Relaxed crystal structures

BeHgSi2P4 (I-4), relaxed in HSE06:
{"group": "I-4", "cell": {"a": 5.352, "c": 10.466}, "sites": [["Be", "2a", 0, 0, 0], ["Hg", "2c", 0, 0.5, 0.25], ["Si", "2b", 0, 0, 0.5], ["Si", "2d", 0, 0.5, 0.75], ["P", "8g", 0.2251, 0.2657, 0.8858]]}

BeCdSi2As4 (I-4), relaxed in HSE06:
{"group": "I-4", "cell": {"a": 5.592, "c": 10.917}, "sites": [["Be", "2a", 0, 0, 0], ["Cd", "2c", 0, 0.5, 0.25], ["Si", "2b", 0, 0, 0.5], ["Si", "2d", 0, 0.5, 0.75], ["As", "8g", 0.226, 0.2619, 0.8854]]}

BeCdGe2As4 (I-4), relaxed in HSE06:
{"group": "I-4", "cell": {"a": 5.659, "c": 11.2}, "sites": [["Be", "2a", 0, 0, 0], ["Cd", "2c", 0, 0.5, 0.25], ["Ge", "2b", 0, 0, 0.5], ["Ge", "2d", 0, 0.5, 0.75], ["As", "8g", 0.2249, 0.2501, 0.8851]]}
